Relaxed structures from a DFT study of vanadium (V, which isn't a vacancy) on Ga's site in InGaZnO4 (P2/m)

They can include metastable forms and reference structures, such as a clean host or a free molecule. Learned potentials proposed many of the starting structures, and made any amorphous part.

A periodic cell (Ga23In24O96VZn24, net moment 2 μB), relaxed in DD-r2SCAN (24.7% exact exchange):
168
Lattice="-9.4467 3.2725 -8.5453 -1.9887 -9.8174 8.5453 -7.7065 6.545 8.5453" pbc="T T T"
O -11.383 4.913 -5.387
O -8.556 3.273 -5.268
In -10.441 -0.001 -4.258
In -7.584 1.637 -4.273
In -10.441 3.274 -4.258
O -6.612 -0.001 -3.277
O -12.333 3.281 -3.266
O -9.497 -1.638 -3.153
O -9.491 1.636 -3.146
Zn -12.369 0.001 -1.296
Zn -6.652 0.001 -1.304
Zn -12.369 3.275 -1.295
Zn -6.652 3.272 -1.303
Zn -12.371 6.546 -1.302
Ga -9.498 -1.636 -1.223
Ga -9.497 1.637 -1.22
Ga -3.784 1.64 -1.232
Ga -9.5 4.909 -1.223
Ga -15.219 8.181 -1.227
O -10.402 -3.272 -1.028
O -10.401 0 -1.027
O -4.686 0.005 -1.032
O -10.401 3.273 -1.027
O -7.666 -1.636 -0.92
O -13.387 1.638 -0.921
O -7.665 1.636 -0.916
O -13.386 4.911 -0.919
O -9.482 -4.904 0.921
O -9.484 -1.635 0.921
O -3.791 -1.636 0.901
O -9.486 1.637 0.922
O -3.766 1.639 0.924
O -15.201 4.903 0.922
O -9.486 4.909 0.922
O -15.209 8.181 0.924
O -12.466 -3.257 1.029
O -6.752 -3.273 1.028
O -12.468 0.004 1.028
O -6.753 0.001 1.032
O -1.016 0.046 1.007
O -12.468 3.273 1.029
O -6.752 3.273 1.032
O -12.47 6.546 1.031
Ga -7.653 -4.909 1.225
Ga -13.375 -1.628 1.226
Ga -7.653 -1.636 1.225
V -1.931 -1.637 1.209
Ga -13.373 1.638 1.225
Ga -7.654 1.637 1.227
Ga -13.37 4.909 1.224
Zn -10.493 -6.536 1.304
Zn -10.5 -3.27 1.302
Zn -4.791 -3.281 1.301
Zn -10.501 0.001 1.303
Zn -4.791 0.009 1.301
Zn -10.501 3.273 1.304
Zn -16.211 6.535 1.304
O -7.654 -4.908 3.154
O -13.374 -1.633 3.156
O -7.653 -1.638 3.154
O -1.933 -1.636 3.192
O -13.375 1.637 3.154
O -7.655 1.636 3.157
O -13.373 4.909 3.154
O -7.657 4.908 3.159
O -13.376 8.182 3.153
O -10.543 -3.273 3.275
O -4.821 -3.269 3.274
O -10.542 -0.001 3.275
O -4.82 -0.003 3.274
O -16.261 3.273 3.275
O -10.541 3.272 3.276
O -4.826 3.272 3.275
O -16.263 6.545 3.277
O -10.542 6.544 3.276
In -6.713 -6.545 4.269
In -9.571 -4.909 4.273
In -3.854 -4.91 4.27
In -12.431 -3.271 4.274
In -6.711 -3.273 4.271
In -15.291 -1.635 4.271
In -9.571 -1.637 4.271
In -3.851 -1.636 4.286
In -12.431 0 4.271
In -6.711 -0.001 4.27
In -15.29 1.636 4.273
In -9.571 1.635 4.275
In -3.853 1.638 4.272
In -12.432 3.272 4.269
In -6.714 3.271 4.276
In -15.29 4.909 4.272
In -9.572 4.908 4.277
In -12.432 6.546 4.268
O -8.6 -6.545 5.269
O -2.883 -6.545 5.269
O -14.319 -3.269 5.271
O -8.599 -3.274 5.269
O -2.887 -3.281 5.279
O -14.32 0 5.27
O -8.598 -0.004 5.267
O -14.319 3.273 5.268
O -8.602 3.271 5.275
O -5.774 -8.18 5.385
O -11.487 -4.906 5.393
O -5.771 -4.909 5.388
O -11.488 -1.636 5.389
O -5.77 -1.637 5.39
O -17.206 1.637 5.389
O -11.491 1.634 5.385
O -5.77 1.634 5.388
O -11.492 4.908 5.386
Zn -2.922 -6.538 7.24
Zn -8.641 -3.276 7.242
Zn -14.36 -0.001 7.243
Zn -8.64 -0.009 7.24
Zn -14.359 3.272 7.241
Zn -8.643 3.263 7.25
Ga -5.772 -4.908 7.317
Ga -11.489 -1.638 7.319
Ga -5.771 -1.637 7.32
Ga -17.206 1.637 7.319
Ga -11.49 1.632 7.314
Ga -5.77 1.635 7.317
Ga -11.496 4.909 7.31
Zn -8.643 6.553 7.25
O -6.675 -6.543 7.517
O -12.393 -3.273 7.517
O -6.675 -3.273 7.515
O -18.105 0.001 7.513
O -12.393 -0.003 7.517
O -6.674 -0.001 7.516
O -12.392 3.266 7.513
O -6.67 3.271 7.512
O -3.945 -8.168 7.615
O -9.657 -4.911 7.625
O -3.942 -4.905 7.626
O -15.377 -1.636 7.627
O -9.658 -1.643 7.622
O -15.374 1.636 7.623
O -9.662 1.621 7.614
O -9.663 4.908 7.623
O -5.759 -4.907 9.469
O -11.475 -1.638 9.467
O -5.757 -1.639 9.466
O -11.472 1.634 9.469
O -8.741 -3.278 9.576
O -14.459 0 9.574
O -8.738 -0.017 9.574
O -8.722 3.226 9.552
Ga -3.923 -8.157 9.773
Zn -6.774 -6.543 9.847
Ga -9.644 -4.911 9.775
Zn -12.492 -3.273 9.848
Zn -6.775 -3.273 9.848
Ga -15.364 -1.636 9.769
Ga -9.645 -1.646 9.774
Zn -12.492 -0.003 9.845
Zn -6.772 -0.003 9.847
Ga -9.64 1.611 9.773
O -9.646 -1.64 11.703
O -9.642 1.634 11.702
O -6.816 -3.271 11.821
O -12.531 -0.001 11.819
In -8.703 -3.273 12.822
In -11.561 -1.637 12.821
In -8.702 -0.001 12.818
O -10.592 -3.273 13.82
O -7.759 -4.909 13.934

A periodic cell (Ga23In24O96VZn24, charge +2), relaxed in r2SCAN:
168
Lattice="-9.5138 3.2959 -8.5977 -2.0024 -9.8877 8.5977 -7.7605 6.5918 8.5977" pbc="T T T"
O -11.45 4.916 -5.425
O -8.645 3.298 -5.309
In -7.632 1.647 -4.299
In -10.481 -0.045 -4.186
In -10.485 3.338 -4.197
O -6.638 -0.004 -3.289
O -12.411 3.283 -3.289
O -9.562 1.649 -3.168
O -9.541 -1.689 -3.146
Zn -12.459 -0.009 -1.281
Zn -6.685 -0.013 -1.307
Zn -12.466 3.296 -1.285
Zn -6.691 3.293 -1.306
Zn -12.465 6.597 -1.306
Ga -9.563 -1.66 -1.196
Ga -9.56 1.641 -1.206
Ga -3.796 1.625 -1.214
Ga -9.562 4.959 -1.209
Ga -15.349 8.237 -1.222
O -10.478 -0.008 -1.069
O -10.478 3.299 -1.051
O -10.489 -3.304 -1.008
O -7.71 -1.65 -0.907
O -4.678 -0.068 -0.937
O -13.485 1.644 -0.947
O -7.704 1.636 -0.928
O -13.495 4.948 -0.924
O -9.562 -4.942 0.941
O -9.559 -1.637 0.923
O -9.555 1.635 0.904
O -3.812 1.655 0.938
O -15.329 4.938 0.93
O -9.553 4.94 0.922
O -15.317 8.235 0.947
O -12.556 -3.292 1.047
O -6.794 -3.292 1.042
O -12.548 0.001 1.014
O -6.787 -0.002 1.033
O -12.56 3.289 1.018
O -6.788 3.29 1.02
O -12.563 6.591 1.033
O -1.119 -0.113 1.131
Ga -7.709 -4.945 1.236
Ga -13.467 -1.639 1.244
Ga -7.712 -1.643 1.241
O -3.64 -1.642 1.195
Ga -13.468 1.641 1.233
Ga -7.706 1.649 1.222
Ga -13.472 4.94 1.211
Zn -10.533 -6.593 1.322
Zn -10.576 -3.286 1.317
Zn -4.849 -3.336 1.327
Zn -10.582 0.001 1.329
Zn -4.849 0.048 1.329
Zn -10.579 3.289 1.27
Zn -16.29 6.586 1.33
V -1.948 -1.647 1.382
O -7.689 4.942 3.143
O -7.705 -4.946 3.176
O -13.468 -1.638 3.182
O -7.717 -1.638 3.18
O -1.903 -1.648 3.161
O -13.471 1.631 3.175
O -7.711 1.648 3.165
O -10.62 3.279 3.248
O -13.48 4.939 3.155
O -10.618 6.611 3.247
O -13.472 8.257 3.17
O -10.616 -3.286 3.293
O -4.847 -3.273 3.298
O -10.629 0.006 3.303
O -4.852 -0.014 3.302
O -16.365 3.283 3.312
O -4.85 3.295 3.295
O -16.398 6.583 3.3
In -12.522 3.282 4.241
In -9.627 4.946 4.181
In -12.522 6.603 4.234
In -6.758 -6.592 4.329
In -9.631 -4.932 4.294
In -3.882 -4.945 4.311
In -12.514 -3.277 4.298
In -6.772 -3.295 4.303
In -15.396 -1.649 4.316
In -9.643 -1.638 4.319
In -12.518 0.007 4.335
In -6.778 0.009 4.311
In -15.395 1.639 4.329
In -3.884 1.649 4.309
In -9.644 1.653 4.284
In -6.757 3.297 4.28
In -15.381 4.929 4.314
In -3.936 -1.647 4.39
O -8.672 -6.59 5.307
O -2.905 -6.6 5.316
O -14.413 -3.308 5.311
O -8.666 -3.289 5.315
O -2.897 -3.282 5.308
O -14.419 -0.005 5.334
O -8.678 0.027 5.327
O -14.384 3.289 5.33
O -8.677 3.323 5.271
O -11.553 4.944 5.337
O -5.798 -8.278 5.449
O -11.552 -4.909 5.445
O -5.806 -4.937 5.427
O -11.57 -1.639 5.441
O -5.844 -1.642 5.442
O -17.338 1.621 5.448
O -5.822 1.659 5.434
O -11.556 1.692 5.459
Zn -8.717 3.327 7.209
Ga -11.545 4.945 7.19
Zn -8.714 6.56 7.208
Zn -2.944 -6.608 7.3
Zn -8.698 -3.285 7.295
Zn -14.462 0.005 7.313
Zn -8.705 0.021 7.306
Zn -14.451 3.3 7.305
Ga -5.809 -4.948 7.374
Ga -5.827 -1.651 7.393
Ga -11.568 -1.63 7.38
Ga -17.341 1.643 7.385
Ga -5.835 1.648 7.376
Ga -11.558 1.676 7.392
O -6.709 -6.612 7.557
O -12.489 -3.282 7.586
O -6.726 -3.305 7.573
O -18.292 -0.007 7.636
O -12.473 0.031 7.575
O -6.737 0.002 7.579
O -6.779 3.299 7.626
O -3.935 -8.297 7.75
O -3.959 -4.96 7.67
O -9.712 -4.941 7.681
O -15.503 -1.647 7.68
O -9.717 -1.63 7.682
O -15.488 1.658 7.69
O -12.439 3.369 7.674
O -9.76 4.944 7.739
O -9.697 1.709 7.759
O -5.797 -4.945 9.52
O -5.798 -1.652 9.521
O -11.554 -1.634 9.521
O -8.788 -3.29 9.627
O -14.556 0.001 9.618
O -8.791 0.003 9.648
O -11.57 1.646 9.551
O -8.876 3.41 9.734
Ga -3.98 -8.197 9.847
Ga -9.697 -4.943 9.796
Ga -9.706 -1.652 9.824
Ga -15.463 -1.647 9.82
Zn -6.83 -6.57 9.911
Zn -12.581 -3.288 9.861
Zn -6.817 -3.3 9.913
Zn -12.592 -0.014 9.917
Zn -6.815 -0.013 9.927
Ga -9.736 1.608 9.854
O -9.709 -1.647 11.77
O -9.692 1.672 11.78
O -6.85 -3.301 11.897
O -12.626 0.005 11.898
In -8.757 -3.302 12.877
In -11.641 -1.648 12.877
In -8.757 -0.021 12.909
O -10.678 -3.319 13.869
O -7.835 -4.948 14.041

A periodic cell (Ga23In24O96VZn24, charge +1, net moment 1 μB), relaxed in r2SCAN:
168
Lattice="-9.5138 3.2959 -8.5977 -2.0024 -9.8877 8.5977 -7.7605 6.5918 8.5977" pbc="T T T"
O -11.463 4.938 -5.422
O -8.615 3.299 -5.302
In -10.503 -0.012 -4.264
In -7.634 1.649 -4.285
In -10.504 3.306 -4.268
O -6.631 -0.003 -3.282
O -12.416 3.293 -3.284
O -9.558 -1.661 -3.16
O -9.557 1.648 -3.161
Zn -12.458 -0.006 -1.295
Zn -6.691 -0.008 -1.303
Zn -12.463 3.295 -1.299
Zn -6.693 3.293 -1.3
Zn -12.463 6.596 -1.305
Ga -9.568 -1.652 -1.215
Ga -9.562 1.642 -1.218
Ga -3.801 1.63 -1.219
Ga -9.566 4.949 -1.224
Ga -15.34 8.239 -1.223
O -10.484 -3.298 -1.017
O -4.688 -0.06 -0.957
O -10.481 -0.004 -1.036
O -10.481 3.296 -1.026
O -7.716 -1.648 -0.916
O -13.48 1.645 -0.925
O -7.708 1.639 -0.923
O -13.488 4.947 -0.919
O -9.563 -4.949 0.931
O -9.557 -1.645 0.93
O -9.552 1.638 0.916
O -3.798 1.649 0.929
O -15.332 4.945 0.92
O -9.552 4.944 0.929
O -15.323 8.238 0.93
O -12.552 -3.298 1.037
O -6.798 -3.295 1.033
O -12.55 -0.004 1.025
O -6.792 -0.002 1.032
O -12.562 3.293 1.032
O -6.788 3.292 1.025
O -12.562 6.595 1.036
O -1.068 -0.047 1.079
Ga -7.714 -4.947 1.238
Ga -13.465 -1.647 1.238
Ga -7.712 -1.646 1.241
O -3.723 -1.647 1.19
Ga -13.469 1.64 1.222
Ga -7.708 1.651 1.231
Ga -13.476 4.944 1.21
Zn -10.569 -6.595 1.323
Zn -10.575 -3.293 1.315
Zn -4.85 -3.343 1.327
V -2.007 -1.65 1.261
Zn -10.58 -0.001 1.318
Zn -4.848 0.048 1.329
Zn -10.578 3.29 1.271
Zn -16.325 6.593 1.327
O -7.706 -4.942 3.177
O -13.468 -1.645 3.179
O -7.709 -1.643 3.18
O -1.904 -1.649 3.186
O -13.476 1.631 3.168
O -7.709 1.649 3.174
O -13.483 4.942 3.154
O -7.69 4.943 3.154
O -13.475 8.257 3.167
O -10.616 -3.292 3.294
O -4.856 -3.294 3.298
O -10.624 0.005 3.299
O -4.858 -0.001 3.301
O -16.368 3.291 3.305
O -10.614 3.28 3.254
O -4.854 3.293 3.294
O -16.369 6.587 3.303
O -10.613 6.609 3.255
In -12.526 3.281 4.231
In -9.625 4.944 4.202
In -12.525 6.604 4.23
In -6.759 -6.592 4.318
In -9.635 -4.939 4.303
In -3.88 -4.948 4.315
In -12.517 -3.29 4.301
In -6.763 -3.295 4.312
In -15.396 -1.648 4.307
In -9.641 -1.643 4.309
In -3.887 -1.649 4.325
In -12.519 0.002 4.319
In -6.765 0.003 4.316
In -15.398 1.644 4.318
In -9.642 1.651 4.295
In -3.881 1.65 4.313
In -6.758 3.296 4.298
In -15.39 4.938 4.318
O -8.661 -6.59 5.316
O -2.905 -6.603 5.319
O -14.417 -3.297 5.315
O -8.664 -3.291 5.316
O -2.902 -3.295 5.314
O -14.42 -0.002 5.323
O -8.67 0.014 5.319
O -14.391 3.293 5.321
O -8.679 3.321 5.294
O -11.561 4.943 5.333
O -5.812 -8.274 5.44
O -11.566 -4.934 5.435
O -5.809 -4.946 5.432
O -11.57 -1.644 5.436
O -5.813 -1.647 5.432
O -17.333 1.636 5.44
O -11.57 1.683 5.442
O -5.817 1.656 5.436
Ga -11.571 4.943 7.187
Zn -2.943 -6.6 7.301
Zn -8.699 -3.289 7.296
Zn -14.461 0.004 7.303
Zn -8.703 0.008 7.3
Zn -14.457 3.299 7.299
Zn -8.713 3.309 7.254
Zn -8.712 6.575 7.257
Ga -5.81 -4.95 7.376
Ga -5.817 -1.651 7.377
Ga -11.569 -1.636 7.375
Ga -17.336 1.645 7.38
Ga -5.829 1.65 7.378
Ga -11.564 1.666 7.38
O -6.715 -6.609 7.567
O -12.486 -3.288 7.581
O -6.724 -3.302 7.568
O -18.271 -0.003 7.594
O -12.479 0.021 7.568
O -6.731 -0.002 7.568
O -6.759 3.301 7.589
O -12.451 3.356 7.645
O -3.951 -8.268 7.704
O -3.961 -4.954 7.676
O -9.718 -4.943 7.678
O -15.493 -1.645 7.68
O -9.719 -1.639 7.678
O -15.484 1.655 7.681
O -9.711 1.676 7.709
O -9.785 4.941 7.736
O -5.799 -4.945 9.523
O -11.555 -1.635 9.518
O -5.804 -1.649 9.521
O -11.56 1.646 9.532
O -8.791 -3.291 9.625
O -14.554 0.003 9.623
O -8.792 0.002 9.638
O -8.827 3.34 9.684
Ga -3.955 -8.228 9.841
Ga -9.7 -4.942 9.806
Ga -15.472 -1.643 9.819
Ga -9.707 -1.649 9.829
Ga -9.713 1.634 9.843
Zn -6.821 -6.583 9.912
Zn -12.58 -3.288 9.869
Zn -6.819 -3.297 9.912
Zn -12.584 -0.006 9.917
Zn -6.817 -0.006 9.92
O -9.712 -1.651 11.774
O -9.708 1.649 11.778
O -6.857 -3.297 11.894
O -12.623 -0.001 11.898
In -8.76 -3.298 12.895
In -11.642 -1.651 12.895
In -8.761 -0.008 12.906
O -10.68 -3.323 13.893
O -7.822 -4.945 14.034

A periodic cell (Ga23In24O96VZn24, net moment 2 μB), relaxed in r2SCAN:
168
Lattice="-9.5138 3.2959 -8.5977 -2.0024 -9.8877 8.5977 -7.7605 6.5918 8.5977" pbc="T T T"
O -11.465 4.948 -5.423
O -8.616 3.297 -5.308
In -10.515 0 -4.286
In -7.638 1.648 -4.299
In -10.515 3.297 -4.285
O -6.658 0 -3.29
O -12.421 3.305 -3.279
O -9.564 -1.65 -3.169
O -9.556 1.648 -3.162
Zn -12.457 0.001 -1.301
Zn -6.699 0.001 -1.309
Zn -12.458 3.299 -1.301
Zn -6.7 3.296 -1.308
Zn -12.459 6.593 -1.307
Ga -9.566 -1.648 -1.227
Ga -9.565 1.648 -1.223
Ga -3.811 1.651 -1.234
Ga -9.568 4.944 -1.227
Ga -15.33 8.239 -1.23
O -10.481 -3.295 -1.029
O -10.48 0 -1.028
O -4.724 0.004 -1.028
O -10.48 3.296 -1.028
O -7.717 -1.647 -0.923
O -13.478 1.65 -0.923
O -7.715 1.648 -0.918
O -13.479 4.947 -0.921
O -9.553 -4.94 0.924
O -9.553 -1.647 0.925
O -3.806 -1.648 0.909
O -9.555 1.648 0.925
O -3.796 1.651 0.927
O -15.314 4.939 0.924
O -9.556 4.944 0.925
O -15.32 8.239 0.927
O -12.549 -3.282 1.031
O -6.793 -3.296 1.029
O -12.551 0.004 1.03
O -6.793 0 1.033
O -1.023 0.039 1.014
O -12.551 3.297 1.03
O -6.793 3.296 1.033
O -12.553 6.593 1.032
Ga -7.706 -4.944 1.229
Ga -13.468 -1.64 1.23
Ga -7.705 -1.648 1.229
V -1.942 -1.649 1.213
Ga -13.466 1.65 1.228
Ga -7.706 1.648 1.23
Ga -13.465 4.944 1.227
Zn -10.57 -6.584 1.309
Zn -10.574 -3.293 1.307
Zn -4.821 -3.304 1.304
Zn -10.575 0 1.307
Zn -4.821 0.007 1.305
Zn -10.575 3.296 1.307
Zn -16.328 6.584 1.309
O -7.709 -4.943 3.17
O -13.469 -1.645 3.172
O -7.708 -1.649 3.171
O -1.945 -1.647 3.208
O -13.47 1.648 3.17
O -7.709 1.647 3.172
O -13.47 4.944 3.169
O -7.711 4.943 3.174
O -13.471 8.241 3.169
O -10.617 -3.296 3.288
O -4.854 -3.292 3.285
O -10.616 -0.001 3.288
O -4.853 -0.003 3.286
O -16.375 3.296 3.289
O -10.615 3.295 3.288
O -4.859 3.296 3.289
O -16.376 6.592 3.29
O -10.616 6.591 3.288
In -6.761 -6.591 4.297
In -9.639 -4.944 4.298
In -3.881 -4.945 4.296
In -12.518 -3.294 4.301
In -6.757 -3.296 4.297
In -15.398 -1.647 4.299
In -9.638 -1.649 4.298
In -3.875 -1.648 4.31
In -12.519 0 4.298
In -6.757 -0.001 4.295
In -15.398 1.648 4.3
In -9.639 1.646 4.3
In -3.88 1.649 4.298
In -12.52 3.295 4.292
In -6.761 3.295 4.301
In -15.398 4.944 4.298
In -9.639 4.943 4.301
In -12.52 6.593 4.291
O -8.661 -6.591 5.309
O -2.904 -6.593 5.309
O -14.421 -3.293 5.311
O -8.66 -3.297 5.308
O -2.908 -3.305 5.318
O -14.421 0.001 5.31
O -8.659 -0.003 5.306
O -14.42 3.296 5.308
O -8.663 3.294 5.312
O -5.814 -8.241 5.422
O -11.567 -4.942 5.429
O -5.81 -4.944 5.424
O -11.568 -1.648 5.425
O -5.809 -1.649 5.425
O -17.327 1.648 5.426
O -11.571 1.648 5.422
O -5.81 1.646 5.424
O -11.574 4.943 5.419
Zn -2.944 -6.586 7.288
Zn -8.702 -3.299 7.289
Zn -14.462 -0.001 7.291
Zn -8.702 -0.008 7.287
Zn -14.46 3.295 7.289
Zn -8.705 3.288 7.295
Zn -8.706 6.598 7.296
Ga -5.813 -4.943 7.366
Ga -11.571 -1.65 7.368
Ga -5.813 -1.649 7.368
Ga -17.329 1.649 7.368
Ga -11.572 1.644 7.364
Ga -5.813 1.647 7.367
Ga -11.576 4.944 7.353
O -6.727 -6.59 7.568
O -12.486 -3.296 7.568
O -6.727 -3.296 7.566
O -18.241 0.001 7.567
O -12.486 -0.002 7.568
O -6.726 -0.001 7.567
O -12.484 3.292 7.569
O -6.725 3.295 7.566
O -3.968 -8.228 7.667
O -9.722 -4.946 7.674
O -3.967 -4.941 7.676
O -9.723 -1.654 7.671
O -15.483 -1.647 7.677
O -15.48 1.649 7.673
O -9.726 1.635 7.667
O -9.728 4.943 7.668
O -5.802 -4.942 9.524
O -5.801 -1.65 9.521
O -11.559 -1.65 9.521
O -11.556 1.645 9.524
O -8.796 -3.301 9.629
O -14.555 0 9.627
O -8.794 -0.016 9.628
O -8.783 3.255 9.613
Ga -3.95 -8.217 9.83
Ga -9.71 -4.946 9.83
Ga -9.712 -1.658 9.829
Ga -15.471 -1.647 9.825
Ga -9.708 1.624 9.83
Zn -6.821 -6.59 9.905
Zn -12.58 -3.296 9.904
Zn -6.821 -3.296 9.906
Zn -12.58 -0.003 9.903
Zn -6.819 -0.003 9.905
O -9.714 -1.651 11.771
O -9.711 1.644 11.772
O -6.863 -3.295 11.887
O -12.619 -0.001 11.885
In -8.764 -3.297 12.9
In -11.643 -1.649 12.899
In -8.763 -0.001 12.897
O -10.666 -3.297 13.91
O -7.813 -4.944 14.024
